Relaxed crystal structures

FePd7 (I4/mmm), relaxed in r2SCAN+rVV10:
{"group": "I4/mmm", "cell": {"a": 3.877, "c": 15.418}, "sites": [["Fe", "2a", 0, 0, 0], ["Pd", "2b", 0, 0, 0.5], ["Pd", "4e", 0, 0, 0.2511], ["Pd", "8g", 0, 0.5, 0.1205]]}

Co2Ge (P63/mmc), relaxed in r2SCAN+rVV10:
{"group": "P6_3/mmc", "cell": {"a": 4.019, "c": 4.878}, "sites": [["Co", "2a", 0, 0, 0], ["Co", "2d", "1/3", "2/3", 0.75], ["Ge", "2c", "1/3", "2/3", 0.25]]}

Fe7Co (P4/mmm), relaxed in r2SCAN+rVV10:
{"group": "P4/mmm", "cell": {"a": 4, "c": 5.709}, "sites": [["Co", "1a", 0, 0, 0], ["Fe", "1b", 0, 0, 0.5], ["Fe", "1c", 0.5, 0.5, 0], ["Fe", "1d", 0.5, 0.5, 0.5], ["Fe", "4i", 0, 0.5, 0.246]]}

BaRh2 (Fd-3m), relaxed in r2SCAN+rVV10:
{"group": "Fd-3m", "origin": 2, "cell": {"a": 7.824}, "sites": [["Ba", "8a", 0.125, 0.125, 0.125], ["Rh", "16d", 0.5, 0.5, 0.5]]}

SrRh2 (Fd-3m), relaxed in r2SCAN+rVV10:
{"group": "Fd-3m", "origin": 2, "cell": {"a": 7.659}, "sites": [["Sr", "8a", 0.125, 0.125, 0.125], ["Rh", "16d", 0.5, 0.5, 0.5]]}

Sc3In (P63/mmc), relaxed in r2SCAN+rVV10:
{"group": "P6_3/mmc", "cell": {"a": 6.381, "c": 5.2}, "sites": [["Sc", "6h", 0.8307, 0.6614, 0.25], ["In", "2c", "1/3", "2/3", 0.25]]}
